Relaxed structures from a DFT study of these cases:
- perovskite CaTiO3 with 3 La for Ca and 3 Al for Ti in 8 formula units; one quasi-random cell, stress-free
- perovskite LaAlO3; stress-free

They can include metastable forms, forms that only their symmetry keeps from distorting, and reference structures, such as a clean host or a free molecule. Many lattices were held, and may come from another functional. Learned potentials proposed many of the starting structures, and made any amorphous part.

A crystal, started in the perovskite structure (3 Al, 5 Ca, 3 La, 24 O and 5 Ti atoms), loosely relaxed in PBEsol with the lattice free:
40
Lattice="7.6118 0.0051 0.0069 0.0051 7.5858 0.0012 0.0069 0.0012 7.6261" pbc="T T T"
Ca 3.93 0.037 0.029
O 2.137 6.051 0.025
O 6.057 7.584 1.585
O 0.019 2.276 1.732
O 2.347 3.784 1.687
O 0.034 5.274 1.683
Ti 1.892 1.894 1.829
Ti 5.723 1.875 1.845
Ti 5.716 5.709 1.848
Ti 1.864 5.721 1.877
O 3.832 1.533 2.064
O 3.835 6.02 2.141
O 5.47 3.787 2.225
O 1.538 7.574 2.216
O 5.864 1.66 3.829
O 1.794 2.187 3.833
La 7.514 3.764 3.839
O 1.744 5.377 3.82
O 5.944 5.939 3.833
La 3.737 3.772 3.863
La 3.881 0.026 3.985
Ca 7.6 0.047 4.028
O 1.935 0.014 5.427
O 5.793 3.801 5.5
O 3.815 5.589 5.515
O 3.792 2.006 5.579
Al 1.877 1.893 5.757
Al 5.712 1.882 5.758
Ti 1.865 5.695 5.799
Al 5.706 5.713 5.761
O 7.603 1.822 5.879
O 1.816 3.781 6.034
O 7.586 5.781 5.962
O 5.569 7.588 5.963
Ca 3.79 3.759 7.441
Ca 0.077 0.065 7.504
Ca 7.428 3.762 7.45
O 2.059 1.563 7.624
O 5.533 2.165 7.625
O 5.474 5.42 7.63

A crystal, started in the perovskite structure (3 Al, 5 Ca, 3 La, 24 O and 5 Ti atoms), relaxed in PBEsol with the lattice free:
40
Lattice="7.6116 -0.0002 -0.0142 -0.0002 7.5889 0.0016 -0.0142 0.0016 7.6209" pbc="T T T"
O 1.709 1.594 -0.004
O 5.925 2.078 0.002
O 5.993 5.487 0.006
O 1.604 6.005 0.023
O 3.778 2.258 1.733
O 1.425 3.782 1.702
O 3.758 5.281 1.668
O 5.292 7.573 1.691
Ti 1.885 1.874 1.837
Ti 5.736 1.855 1.848
Ti 5.762 5.706 1.849
Ti 1.911 5.681 1.87
O 7.584 1.492 2.126
O 2.299 7.57 2.106
O 5.966 3.777 2.158
O 7.578 6.044 2.216
O 5.526 1.733 3.836
O 2.059 2.161 3.827
La 3.912 3.759 3.818
O 2.115 5.405 3.813
O 5.428 5.832 3.84
La 0.057 3.747 3.861
La 3.81 0.018 3.985
Ca 7.485 0.019 4.029
O 1.795 0.007 5.43
O 7.588 5.545 5.477
O 0.003 2.028 5.562
O 5.576 3.789 5.576
Al 1.888 1.883 5.75
Al 5.721 1.869 5.752
Ti 1.881 5.694 5.787
Al 5.713 5.702 5.758
O 3.796 1.753 5.891
O 5.852 7.577 5.875
O 2.006 3.776 6.003
O 3.809 5.831 5.973
Ca 0.004 3.749 7.417
Ca 3.968 3.745 7.447
Ca 3.68 0.042 7.581
Ca 7.479 0.042 7.579

A crystal, started in the perovskite structure (3 Al, 5 Ca, 3 La, 24 O and 5 Ti atoms), relaxed in r2SCAN+rVV10 with the lattice free:
40
Lattice="7.6146 -0.0012 -0.0066 -0.0012 7.596 0.0026 -0.0066 0.0026 7.6309" pbc="T T T"
O 5.895 2.058 0.002
O 5.989 5.516 0.008
O 1.611 5.997 0.026
O 1.443 3.784 1.71
O 3.765 5.295 1.679
O 5.297 7.579 1.717
Ti 1.883 1.872 1.838
O 3.786 2.253 1.767
Ti 5.738 1.857 1.85
Ti 1.906 5.691 1.874
Ti 5.763 5.711 1.85
O 7.593 1.489 2.102
O 5.988 3.779 2.13
O 2.296 7.577 2.105
O 7.586 6.047 2.218
O 2.034 2.143 3.842
O 2.112 5.428 3.824
O 5.568 1.751 3.85
La 0.043 3.75 3.883
La 3.905 3.76 3.852
O 5.451 5.818 3.856
La 3.825 0.019 3.984
Ca 7.508 0.024 4.03
O 1.814 0.012 5.468
O 7.59 5.578 5.504
O 0.004 2.002 5.604
O 5.608 3.792 5.609
Al 1.889 1.885 5.763
Al 5.728 1.869 5.768
Ti 1.882 5.701 5.801
Al 5.719 5.709 5.774
O 3.802 1.785 5.876
O 5.822 7.585 5.881
O 1.987 3.776 5.999
O 3.818 5.807 5.98
Ca 7.606 3.751 7.438
Ca 3.953 3.744 7.472
Ca 3.715 0.042 7.577
Ca 7.501 0.048 7.563
O 1.735 1.613 7.626

A crystal, started in the perovskite structure (3 Al, 5 Ca, 3 La, 24 O and 5 Ti atoms), relaxed in LDA with the lattice free:
40
Lattice="7.5395 -0.0007 -0.0134 -0.0007 7.5214 0.0025 -0.0135 0.0025 7.5538" pbc="T T T"
O 5.877 2.06 0
O 5.951 5.438 0.005
O 1.586 5.964 0.023
O 3.746 2.245 1.715
O 1.406 3.749 1.682
O 3.73 5.229 1.652
O 5.232 7.505 1.671
Ti 5.675 1.84 1.83
Ti 1.858 1.854 1.821
Ti 5.694 5.653 1.829
Ti 1.877 5.635 1.855
O 7.516 1.462 2.11
O 5.918 3.743 2.129
O 2.293 7.504 2.078
O 7.512 6.003 2.2
O 5.483 1.723 3.803
O 2.04 2.137 3.793
La 0.051 3.715 3.829
La 3.873 3.727 3.787
O 2.098 5.363 3.78
O 5.388 5.775 3.808
La 3.776 0.017 3.949
Ca 7.408 0.018 4.002
O 1.781 0.009 5.379
O 7.517 5.501 5.429
O 0.004 2.005 5.514
O 5.531 3.755 5.535
Al 1.869 1.865 5.702
Al 5.668 1.852 5.706
Ti 1.862 5.646 5.738
Al 5.661 5.652 5.712
O 3.761 1.743 5.845
O 5.794 7.51 5.826
O 3.778 5.774 5.928
O 1.985 3.74 5.953
Ca 0.003 3.714 7.348
Ca 3.932 3.712 7.38
Ca 3.628 0.04 7.517
Ca 7.398 0.042 7.526
O 1.675 1.575 7.547
